Relaxed structures from a DFT study of these cases:
- an O vacancy near the interface of amorphous Al2O3 on amorphous InGa3Zn2O8
- an O vacancy with added N near the interface of amorphous Al2O3 on amorphous InGa3Zn2O8

They can include metastable forms and reference structures, such as a clean host or a free molecule. Learned potentials proposed many of the starting structures, and made any amorphous part.

A periodic cell (Al52Ga30In10NO157Zn20, net moment 1 μB), relaxed in r2SCAN:
270
Lattice="11 0 0 0 11 0 0 0 25.3497" pbc="T T T"
Ga 8.367 3.909 0.217
O 7.87 9.377 0.232
O 0.288 9.903 0.281
In 2.512 3.903 0.425
Zn 7.571 0.329 0.709
Zn 3.594 0.698 0.678
O 5.62 7.198 0.748
Ga 5.544 5.231 0.945
Ga 9.591 9.093 0.933
Ga 3.433 7.34 0.995
O 5.776 3.191 1.191
O 3.687 5.47 1.152
O 8.949 5.468 1.162
O 1.515 7.727 1.199
In 10.986 6.189 1.259
O 8.987 2.832 1.598
O 2.98 2.304 1.686
Zn 10.935 2.865 1.699
O 3.295 10.126 1.731
O 0.369 0.983 1.755
Zn 1.448 9.714 1.902
O 9.004 10.56 2.139
O 6.291 0.361 2.185
O 0.778 4.467 2.344
O 9.887 7.81 2.345
Ga 6.062 2.11 2.606
O 6.03 5.506 2.777
Zn 8.32 6.44 2.761
O 3.937 7.835 2.761
O 7.267 8.023 3.082
Ga 10.316 0.375 3.167
Zn 8.695 3.745 3.232
Ga 5.635 7.292 3.27
Ga 3.867 9.886 3.445
Ga 2.84 2.026 3.47
In 7.313 10.031 3.477
O 0.412 9.844 3.627
O 7.321 2.49 3.903
O 4.672 2.559 3.855
Zn 4.79 4.595 3.888
O 0.972 6.729 3.879
Ga 10.739 8.084 3.978
O 2.885 0.359 4.147
Ga 1.284 4.825 4.09
O 10.072 1.867 4.279
O 8.758 5.284 4.295
Zn 2.823 7.142 4.296
O 5.439 9.79 4.394
O 1.779 2.964 4.602
O 3.133 5.224 4.664
O 8.705 10.7 4.925
O 2.977 8.915 5.025
O 5.195 7.229 5.118
Ga 8.368 1.565 5.163
Zn 1.642 10.352 5.169
Ga 5.527 2.491 5.543
O 5.956 4.291 5.597
O 10.103 8.034 5.674
O 0.57 4.737 5.85
Zn 10.759 2.93 5.877
Ga 4.641 8.845 5.942
O 6.697 1.17 6.033
In 7.869 5.031 6.207
Zn 4.865 5.873 6.381
O 8.795 2.911 6.458
In 2.482 3.873 6.545
Zn 10.832 6.373 6.646
O 4.104 2.45 6.732
In 9.239 9.629 6.713
O 0.701 10.279 6.795
O 4.592 10.453 6.966
O 7.199 9.224 7.273
Ga 6.368 10.844 7.275
O 1.002 2.502 7.471
O 9.244 5.787 7.488
O 6.373 6.043 7.627
O 1.384 7.079 7.61
O 3.716 5.097 7.72
O 4.287 8.067 7.748
Zn 1.512 0.642 7.876
Ga 0.971 8.784 7.945
O 9.035 0.337 8.018
Ga 4.513 1.938 8.442
In 8.133 2.243 8.438
O 6.204 1.168 8.627
O 10.195 8.963 8.573
Ga 3.935 9.805 8.643
Zn 3.003 6.709 8.72
In 6.235 7.846 8.771
O 3.231 0.738 8.888
Ga 5.506 4.841 8.915
O 7.186 4.012 9.054
O 2.173 9.471 9.119
Ga 0.441 2.784 9.272
Zn 8.864 5.165 9.253
O 9.705 3.262 9.5
O 0.401 0.887 9.715
O 4.555 3.303 9.664
O 5.482 9.686 9.723
Ga 9.745 10.935 9.739
O 1.683 4.053 9.782
O 4.878 6.309 9.912
O 7.841 7.303 9.966
Ga 9.552 7.947 9.977
O 10.196 6.291 10.337
Zn 2.227 0.177 10.537
Zn 6.439 0.288 10.453
O 8.321 1.014 10.475
Ga 3.114 3.38 10.808
O 2.34 6.95 10.773
O 9.807 9.511 11.039
In 0.851 5.464 11.203
O 2.38 1.885 11.53
In 9.136 2.63 11.623
Zn 7.742 6.313 11.696
Ga 4.278 6.425 11.695
N 3.083 9.937 11.707
O 10.954 3.631 11.928
O 5.498 1.035 11.969
O 3.519 4.695 12.036
O 8.186 4.498 12.125
Ga 2.198 8.351 12.068
O 5.981 6.94 12.329
Zn 4.651 10.386 12.643
O 10.254 1.185 12.818
Ga 1.105 1.475 12.825
Ga 9.847 9.103 12.869
O 8.435 7.873 12.954
O 0.565 8.235 13.017
O 3.471 7.435 13.106
Ga 6.162 1.977 13.346
O 0.727 5.601 13.341
Ga 6.687 8.139 13.547
O 1.639 10.866 13.456
O 8.003 2.178 13.611
O 5.96 3.762 13.666
Al 0.064 4.026 13.659
O 6.247 9.97 13.726
Al 7.832 4.122 13.82
Zn 4.063 4.188 13.77
O 1.266 2.81 14.059
Al 0.69 7.011 14.333
O 9.662 10.038 14.437
Ga 9.438 0.98 14.553
O 9.556 4.052 14.582
O 7.492 5.628 14.782
Al 3.716 7.484 14.914
O 5.47 1.385 15.036
O 4.187 5.694 15.088
O 5.763 7.594 15.107
O 3.36 9.32 15.089
Al 1.954 10.455 15.091
O 10.303 7.274 15.348
Al 6.403 10.874 15.278
O 2.062 6.796 15.364
O 3.277 3.422 15.495
Al 5.876 5.761 15.638
O 8.005 0.382 15.838
Al 1.453 2.49 15.828
Al 8.747 6.5 15.765
O 10.531 1.895 15.889
Al 2.536 5.111 15.908
Al 9.944 9.001 15.947
O 2.297 0.931 15.995
O 0.669 9.635 16.047
Al 4.785 2.696 16.142
O 0.852 4.26 16.124
O 8.251 8.239 16.078
Al 9.878 3.58 16.383
O 5.848 4.101 16.482
O 5.738 9.817 16.49
Al 6.586 8.221 16.739
Al 4.067 9.396 16.729
O 8.153 2.854 16.935
O 9.019 5.17 16.933
O 4.079 7.676 16.997
O 6.728 6.372 17.173
Al 8.027 1.19 17.437
Al 7.368 4.382 17.375
O 4.376 1.92 17.633
O 2.696 5.298 17.646
O 2.924 10.204 17.668
O 1.609 2.509 17.792
Al 1.173 9.617 17.774
Al 2.742 1.02 17.911
O 10.241 9.103 18.109
O 10.371 3.454 18.222
Al 1.237 4.332 18.246
Al 2.929 6.982 18.152
O 1.466 7.957 18.241
O 6.604 0.609 18.311
O 9.419 0.794 18.459
O 6.903 8.545 18.457
O 0.941 0.191 18.601
Al 10.985 1.793 18.552
O 0.183 5.733 18.57
Al 7.317 6.839 18.928
Al 9.538 5.052 18.962
Al 10.819 7.431 18.955
O 7.581 4.769 19.088
O 9.059 6.863 19.084
Al 5.207 1.556 19.198
Al 9.528 10.24 19.347
Al 6.452 10.071 19.384
O 3.477 0.94 19.663
O 4.802 9.357 19.658
O 3.536 6.817 19.781
O 1.937 4.246 20.034
O 6.031 2.913 20.118
O 6.031 6.443 20.084
O 8.032 10.065 20.229
O 0.531 1.887 20.267
Al 1.052 0.142 20.487
Al 6.214 4.702 20.521
O 5.799 0.468 20.613
Al 4.978 7.832 20.643
O 2.178 9.74 20.596
O 9.857 4.706 20.686
O 0.258 7.495 20.676
Al 3.852 10.475 20.676
Al 3.002 5.484 20.786
O 10.504 10.321 20.785
Al 1.38 3.043 21.224
O 4.436 4.606 21.376
Al 6.643 1.823 21.473
Al 0.122 5.826 21.54
Al 1.807 8.143 21.533
O 6.325 8.567 21.63
O 1.883 6.245 21.917
O 3.669 8.203 21.894
Al 7.684 9.56 21.897
O 8.323 2.345 21.97
O 7.256 4.884 22.029
Al 8.94 4.208 22.145
O 2.758 2.449 22.239
O 1.087 0.388 22.286
O 0.502 3.988 22.396
O 3.998 10.935 22.483
Al 10.702 10.17 22.602
Al 4.196 3.399 22.655
O 9.173 9.055 22.732
O 5.694 2.467 22.836
O 9.865 6.037 22.782
O 7.182 0.096 22.852
Al 2.561 0.828 23.041
O 0.891 8.816 23.042
Al 6.648 5.777 23.443
Al 8.517 1.354 23.459
O 5.07 6.387 23.458
Al 4.289 7.914 23.488
Al 5.454 10.805 23.531
Al 9.323 7.474 23.563
O 10.019 0.477 23.885
O 9.32 3.769 23.936
Al 0.086 3.98 24.07
O 7.651 7.116 24.054
O 5.455 9.147 24.159
O 4.093 3.494 24.418
O 2.958 8.025 24.642
O 2.156 0.571 24.701
Al 5.754 2.602 24.758
O 6.698 4.585 24.822
Al 1.129 8.392 24.787
O 5.167 0.874 24.901
O 7.578 1.92 24.863
O 0.966 5.177 25.007
O 10.337 7.707 25.007
O 0.556 2.608 25.087
Al 6.654 8.205 25.079
Al 0.445 0.761 25.232

A periodic cell (Al52Ga30In10NO157Zn20, charge -1), relaxed in r2SCAN:
270
Lattice="11 0 0 0 11 0 0 0 25.3497" pbc="T T T"
Ga 8.364 3.905 0.244
O 7.876 9.374 0.231
O 0.289 9.91 0.287
In 2.516 3.912 0.434
Zn 7.605 0.349 0.713
Zn 3.601 0.685 0.69
O 5.622 7.189 0.742
Ga 9.593 9.087 0.932
Ga 5.542 5.248 0.988
Ga 3.428 7.35 1.038
O 5.778 3.193 1.23
O 3.68 5.476 1.168
O 8.925 5.469 1.16
In 10.959 6.189 1.24
O 1.505 7.727 1.207
O 8.975 2.81 1.62
O 2.972 2.304 1.686
Zn 10.925 2.885 1.718
O 3.293 10.108 1.735
O 0.348 0.997 1.782
Zn 1.439 9.716 1.916
O 6.262 0.34 2.125
O 8.987 10.561 2.129
O 9.846 7.779 2.316
O 0.754 4.497 2.358
Ga 6.004 2.064 2.629
O 5.966 5.511 2.842
Zn 8.284 6.362 2.811
O 3.929 7.837 2.809
Ga 10.274 0.385 3.189
O 7.239 7.977 3.155
Zn 8.684 3.566 3.336
Ga 5.598 7.279 3.404
In 7.266 10.01 3.425
Ga 2.776 2.017 3.469
Ga 3.835 9.876 3.472
O 0.358 9.822 3.589
O 4.617 2.486 3.883
Zn 4.746 4.508 3.904
O 0.981 6.768 3.921
Ga 10.686 8.072 3.95
O 7.231 2.362 3.978
O 2.785 0.341 4.111
Ga 1.265 4.863 4.108
O 9.96 1.867 4.304
O 8.655 5.16 4.318
Zn 2.816 7.192 4.417
O 5.416 9.884 4.403
O 1.73 2.988 4.584
O 3.119 5.241 4.685
O 8.628 10.657 4.897
O 3.023 8.97 5.095
O 5.117 7.313 5.233
Zn 1.596 10.294 5.153
Ga 8.257 1.464 5.282
O 9.865 7.921 5.539
Ga 5.455 2.369 5.608
O 5.834 4.203 5.631
Zn 10.607 2.997 5.905
O 0.514 4.748 5.864
Ga 4.737 9.019 6.039
O 6.631 1.106 6.243
In 7.726 4.939 6.238
Zn 4.705 5.834 6.336
O 8.717 2.824 6.527
In 2.38 3.817 6.563
Zn 10.679 6.394 6.636
In 8.897 9.45 6.614
O 0.438 10.219 6.598
O 3.967 2.396 6.727
O 6.843 9.08 7.044
O 4.528 10.475 7.19
O 0.843 2.458 7.503
O 9.157 5.634 7.46
O 1.238 7.237 7.542
O 6.187 6.018 7.595
Zn 1.254 0.559 7.741
O 3.536 5.141 7.71
Ga 6.313 10.769 7.657
Ga 0.515 8.823 7.905
O 8.758 0.145 8.101
O 4.023 8.176 8.12
O 9.715 8.444 8.264
Ga 4.304 1.8 8.432
In 8.001 2.213 8.527
Zn 2.777 6.724 8.714
O 2.945 0.624 8.819
O 6.043 1.251 8.806
In 6.079 7.755 8.78
Ga 5.33 4.786 8.881
O 7.015 4.002 8.958
Ga 3.92 9.812 9.094
O 0.546 10.159 9.158
Ga 0.28 2.911 9.263
Zn 8.626 5.209 9.252
O 9.543 3.392 9.501
O 4.339 3.268 9.559
O 5.813 9.788 9.554
Ga 9.776 10.945 9.744
O 1.57 4.111 9.799
O 4.832 6.227 9.981
O 7.646 7.143 9.971
Ga 9.302 7.923 9.956
O 0.062 1.319 10.214
Zn 1.73 0.191 10.404
O 8.284 1.046 10.521
O 9.934 6.29 10.488
Zn 6.467 0.297 10.639
O 2.027 6.964 10.571
Ga 3.017 3.45 10.801
N 3.059 9.819 10.873
O 9.596 9.473 10.99
In 0.67 5.509 11.192
O 2.506 1.852 11.548
In 9.239 2.561 11.636
Zn 7.874 6.235 11.788
Ga 4.471 6.362 11.777
Ga 2.247 8.386 11.755
O 0.008 3.611 12.008
O 5.382 1.03 12.051
O 3.548 4.704 12.057
Zn 3.707 0.111 12.225
O 8.215 4.387 12.164
O 6.105 6.888 12.439
Ga 1.14 1.565 12.808
Ga 9.865 9.086 12.823
O 10.353 1.132 12.923
O 3.503 7.529 12.912
O 0.676 8.369 12.935
O 8.541 7.785 12.996
O 0.674 5.676 13.321
O 2.061 0.03 13.402
Ga 6.207 1.853 13.422
Ga 6.791 8.235 13.543
O 8.052 2.096 13.665
O 5.999 3.66 13.707
Al 0.116 4.079 13.727
Zn 4.116 4.11 13.76
O 6.643 10.032 13.779
Al 7.855 4.041 13.851
O 1.34 2.857 14.076
Al 0.773 7.124 14.249
O 9.73 10.015 14.417
Ga 9.488 0.95 14.612
O 9.59 4.034 14.616
Al 3.791 7.521 14.74
O 7.539 5.584 14.797
O 4.245 5.723 14.982
O 5.57 1.353 15.141
O 5.807 7.619 15.085
O 3.436 9.303 15.076
Al 2.084 10.488 15.068
O 2.155 6.842 15.258
O 10.399 7.305 15.315
Al 6.546 10.843 15.314
O 3.347 3.447 15.514
Al 5.914 5.794 15.612
Al 8.839 6.495 15.695
Al 1.524 2.53 15.843
O 8.135 0.362 15.94
O 10.603 1.916 15.941
Al 2.607 5.167 15.872
Al 10.001 9.009 15.927
O 2.356 0.962 15.998
O 0.75 9.677 15.992
O 0.919 4.307 16.097
O 8.318 8.206 16.079
Al 4.858 2.707 16.158
Al 9.907 3.588 16.403
O 5.876 4.14 16.486
O 5.812 9.814 16.512
Al 6.641 8.212 16.737
Al 4.143 9.372 16.714
O 9.079 5.207 16.933
O 8.185 2.893 16.958
O 4.186 7.679 17.063
O 6.756 6.378 17.18
Al 7.403 4.45 17.358
Al 8.08 1.232 17.486
O 2.742 5.345 17.619
O 3 10.22 17.633
O 4.421 1.959 17.657
Al 1.242 9.647 17.728
O 1.673 2.547 17.79
Al 2.802 1.037 17.904
O 10.297 9.138 18.077
O 10.431 3.486 18.219
Al 1.291 4.37 18.227
Al 2.996 7.015 18.164
O 1.522 7.989 18.217
O 6.649 0.637 18.336
O 9.473 0.835 18.502
Al 0.046 1.816 18.529
O 6.965 8.559 18.461
O 1.01 0.212 18.577
O 0.235 5.766 18.564
Al 9.586 5.086 18.949
Al 7.363 6.855 18.931
Al 10.874 7.464 18.938
O 7.624 4.806 19.085
O 9.111 6.896 19.093
Al 5.249 1.579 19.21
Al 9.569 10.255 19.339
Al 6.495 10.083 19.375
O 3.518 0.953 19.666
O 4.852 9.371 19.681
O 3.559 6.839 19.809
O 1.965 4.272 20.036
O 6.071 2.939 20.128
O 6.069 6.466 20.091
O 8.072 10.086 20.233
O 0.582 1.896 20.251
Al 1.099 0.154 20.473
Al 6.253 4.726 20.523
O 5.831 0.491 20.632
O 2.229 9.758 20.6
O 9.893 4.728 20.675
O 0.312 7.518 20.664
Al 5.017 7.848 20.667
Al 3.9 10.5 20.685
Al 3.028 5.501 20.802
O 10.555 10.32 20.77
Al 1.401 3.06 21.221
O 4.463 4.62 21.381
Al 6.668 1.853 21.487
Al 0.148 5.853 21.526
Al 1.849 8.162 21.537
O 6.363 8.58 21.655
O 1.903 6.251 21.935
O 3.699 8.215 21.917
Al 7.713 9.585 21.901
O 8.351 2.362 21.98
O 7.287 4.898 22.038
Al 8.98 4.238 22.15
O 2.777 2.469 22.245
O 1.113 0.405 22.277
O 0.498 3.977 22.4
O 4.021 10.954 22.493
Al 10.736 10.185 22.594
Al 4.216 3.418 22.664
O 9.203 9.07 22.728
O 5.717 2.495 22.848
O 9.882 6.056 22.763
O 7.205 0.108 22.871
Al 2.579 0.846 23.049
O 0.924 8.834 23.045
O 5.089 6.391 23.45
Al 8.535 1.37 23.466
Al 6.662 5.769 23.461
Al 4.301 7.914 23.515
Al 5.473 10.814 23.545
Al 9.332 7.485 23.555
O 10.039 0.492 23.884
O 9.325 3.797 23.954
Al 0.093 3.975 24.078
O 7.667 7.112 24.06
O 5.463 9.155 24.176
O 4.098 3.508 24.427
O 2.158 0.583 24.707
O 2.969 8.024 24.666
Al 5.76 2.626 24.777
O 6.686 4.576 24.843
Al 1.142 8.398 24.794
O 5.161 0.898 24.897
O 7.59 1.935 24.869
O 0.971 5.178 25.006
O 10.352 7.713 24.991
O 0.552 2.613 25.108
Al 6.662 8.198 25.086
Al 0.448 0.768 25.252

A periodic cell (Al52Ga30In10NO157Zn20, charge +1, net moment 2 μB), relaxed in r2SCAN:
270
Lattice="11 0 0 0 11 0 0 0 25.3497" pbc="T T T"
Ga 8.382 3.919 0.203
O 7.884 9.388 0.226
O 0.294 9.917 0.287
In 2.504 3.909 0.452
Zn 7.601 0.348 0.743
Zn 3.588 0.699 0.696
O 5.604 7.183 0.722
Ga 5.54 5.223 0.959
Ga 3.44 7.341 1.009
Ga 9.598 9.103 0.95
O 8.971 5.476 1.137
O 5.762 3.193 1.193
O 3.683 5.469 1.169
O 1.525 7.742 1.21
In 0.004 6.197 1.277
O 8.985 2.836 1.58
O 2.973 2.298 1.691
Zn 10.93 2.867 1.712
O 3.304 10.107 1.721
O 0.364 0.989 1.764
Zn 1.45 9.737 1.919
O 9.005 10.571 2.14
O 6.289 0.362 2.186
O 0.804 4.46 2.33
O 9.887 7.814 2.349
Ga 6.053 2.11 2.61
Zn 8.322 6.442 2.747
O 6.037 5.511 2.781
O 3.951 7.83 2.771
O 7.263 8.033 3.038
Ga 10.311 0.379 3.188
Zn 8.696 3.741 3.227
Ga 5.645 7.291 3.301
Ga 3.875 9.873 3.441
Ga 2.842 2.023 3.479
In 7.312 10.033 3.486
O 0.411 9.848 3.632
O 7.324 2.494 3.89
O 4.669 2.56 3.858
Zn 4.794 4.597 3.894
O 0.966 6.722 3.853
Ga 10.741 8.084 3.982
O 2.886 0.347 4.131
Ga 1.292 4.819 4.088
O 10.067 1.894 4.268
O 8.759 5.289 4.278
Zn 2.814 7.14 4.294
O 5.442 9.78 4.395
O 1.781 2.964 4.605
O 3.135 5.229 4.662
O 8.726 10.713 4.909
O 2.981 8.907 5.024
O 5.222 7.228 5.138
Ga 8.364 1.576 5.159
Zn 1.653 10.35 5.173
Ga 5.521 2.491 5.549
O 5.958 4.289 5.596
O 10.105 8.037 5.674
O 0.57 4.744 5.845
Zn 10.752 2.94 5.882
Ga 4.641 8.842 5.95
O 6.694 1.163 6.013
In 7.87 5.041 6.194
Zn 4.866 5.867 6.389
O 8.786 2.921 6.453
In 2.478 3.877 6.552
O 4.099 2.45 6.734
Zn 10.836 6.377 6.651
In 9.244 9.637 6.707
O 0.71 10.283 6.795
O 4.589 10.453 6.966
O 7.204 9.229 7.266
Ga 6.366 10.846 7.267
O 0.998 2.505 7.466
O 9.242 5.793 7.481
O 6.378 6.035 7.632
O 1.385 7.083 7.61
O 3.713 5.097 7.723
O 4.29 8.069 7.751
Zn 1.519 0.649 7.872
Ga 0.977 8.79 7.947
O 9.041 0.347 8.005
Ga 4.514 1.941 8.444
In 8.132 2.249 8.431
O 6.208 1.172 8.615
O 10.197 8.973 8.568
Ga 3.936 9.808 8.647
Zn 3.008 6.712 8.714
In 6.238 7.848 8.765
O 3.232 0.741 8.893
Ga 5.516 4.841 8.926
O 7.192 4.012 9.081
O 2.176 9.472 9.127
Zn 8.864 5.166 9.243
Ga 0.442 2.786 9.267
O 9.707 3.265 9.49
O 0.404 0.891 9.716
O 4.561 3.304 9.666
O 5.484 9.688 9.725
Ga 9.75 10.937 9.723
O 1.688 4.052 9.774
O 4.884 6.313 9.912
O 7.84 7.308 9.966
Ga 9.551 7.946 9.96
O 10.195 6.292 10.331
Zn 6.448 0.288 10.44
Zn 2.223 0.186 10.539
O 8.325 1.014 10.466
Ga 3.117 3.382 10.804
O 2.346 6.955 10.768
O 9.803 9.511 11.025
In 0.858 5.469 11.183
O 2.387 1.893 11.542
In 9.128 2.638 11.602
Zn 7.741 6.309 11.686
Ga 4.278 6.428 11.688
N 3.081 9.948 11.711
O 10.951 3.634 11.906
O 5.512 1.037 11.961
O 3.515 4.7 12.031
O 8.187 4.498 12.136
Ga 2.202 8.357 12.055
O 5.981 6.929 12.335
Zn 4.662 10.391 12.623
O 10.249 1.214 12.82
Ga 1.101 1.493 12.823
Ga 9.845 9.098 12.842
O 8.44 7.861 12.962
O 0.569 8.24 13.008
O 3.467 7.436 13.104
Ga 6.161 1.979 13.34
O 0.734 5.596 13.33
Ga 6.688 8.138 13.538
O 1.612 10.876 13.456
O 8 2.186 13.626
Al 0.045 4.031 13.628
O 5.953 3.76 13.681
O 6.249 9.967 13.724
Al 7.829 4.117 13.825
Zn 4.058 4.196 13.761
O 1.245 2.829 14.07
Al 0.703 7.01 14.311
O 9.651 10.046 14.404
Ga 9.431 0.994 14.541
O 9.562 4.073 14.593
O 7.491 5.615 14.801
Al 3.714 7.487 14.905
O 5.471 1.383 15.032
O 4.185 5.697 15.091
O 5.774 7.593 15.11
O 3.347 9.326 15.082
Al 1.937 10.456 15.081
O 10.314 7.272 15.329
Al 6.407 10.874 15.271
O 2.059 6.795 15.367
O 3.268 3.424 15.495
Al 5.873 5.763 15.641
Al 8.765 6.487 15.741
O 8.011 0.38 15.842
Al 1.44 2.487 15.828
O 10.524 1.9 15.899
Al 2.542 5.111 15.907
Al 9.933 9.002 15.879
O 2.284 0.926 15.995
Al 4.787 2.7 16.124
O 8.265 8.226 16.081
O 0.645 9.639 16.052
O 0.852 4.263 16.184
Al 9.877 3.586 16.387
O 5.843 4.105 16.492
O 5.744 9.821 16.494
Al 6.594 8.22 16.734
Al 4.066 9.411 16.711
O 8.157 2.867 16.939
O 9.035 5.19 16.954
O 4.081 7.689 16.979
O 6.724 6.37 17.19
Al 8.034 1.196 17.433
Al 7.369 4.398 17.37
O 4.374 1.914 17.611
O 2.691 5.308 17.651
O 2.917 10.194 17.669
O 1.599 2.491 17.798
Al 1.161 9.616 17.772
Al 2.742 1.016 17.896
Al 2.938 6.997 18.124
O 10.366 3.454 18.241
Al 1.228 4.316 18.215
O 10.245 9.085 18.155
O 6.612 0.618 18.32
O 1.457 7.947 18.25
O 9.418 0.791 18.47
O 6.926 8.547 18.456
O 0.934 0.178 18.618
Al 10.983 1.787 18.558
O 0.189 5.715 18.671
Al 7.32 6.839 18.933
Al 10.802 7.426 18.896
Al 9.524 5.016 19.001
O 7.588 4.761 19.095
Al 5.203 1.568 19.172
O 9.07 6.85 19.151
Al 6.459 10.071 19.371
Al 9.526 10.241 19.362
O 3.47 0.96 19.648
O 3.567 6.829 19.742
O 4.813 9.353 19.668
O 1.948 4.208 20.003
O 6.015 2.91 20.121
O 6.038 6.437 20.088
O 8.027 10.08 20.248
O 0.513 1.879 20.285
Al 1.06 0.139 20.492
Al 6.198 4.698 20.517
O 5.757 0.461 20.606
Al 4.987 7.828 20.648
O 2.222 9.763 20.614
O 9.812 4.633 20.74
Al 3.013 5.465 20.67
O 0.257 7.497 20.701
Al 3.907 10.527 20.669
O 10.533 10.257 20.789
Al 1.412 3.022 21.216
O 4.4 4.609 21.362
Al 6.595 1.802 21.479
Al 0.06 5.708 21.588
Al 1.875 8.253 21.593
O 6.327 8.543 21.644
O 1.797 6.328 21.706
O 3.678 8.154 21.921
Al 7.674 9.545 21.91
O 8.286 2.29 21.965
O 7.223 4.859 22.033
Al 8.834 4.081 22.134
O 2.774 2.427 22.233
O 1.085 0.389 22.29
O 0.616 4.052 22.399
O 3.999 10.917 22.493
Al 10.697 10.183 22.625
Al 4.186 3.413 22.666
O 9.176 9.056 22.734
O 5.68 2.477 22.839
O 9.898 6.085 22.816
O 7.151 0.076 22.855
Al 2.564 0.819 23.052
O 0.907 8.832 23.053
O 5.059 6.344 23.441
Al 8.482 1.302 23.468
Al 6.65 5.773 23.458
Al 4.313 7.884 23.518
Al 9.319 7.492 23.6
Al 5.439 10.787 23.563
O 10.007 0.469 23.878
O 9.327 3.763 23.889
Al 0.092 3.994 24.064
O 7.644 7.119 24.063
O 5.457 9.131 24.177
O 4.08 3.504 24.424
O 2.954 7.997 24.635
O 2.152 0.574 24.708
Al 5.741 2.603 24.768
O 6.709 4.577 24.825
Al 1.134 8.403 24.815
O 5.148 0.879 24.904
O 7.57 1.913 24.859
O 0.971 5.19 25
O 10.347 7.728 25.024
O 0.542 2.614 25.076
Al 6.665 8.209 25.109
Al 0.447 0.771 25.249
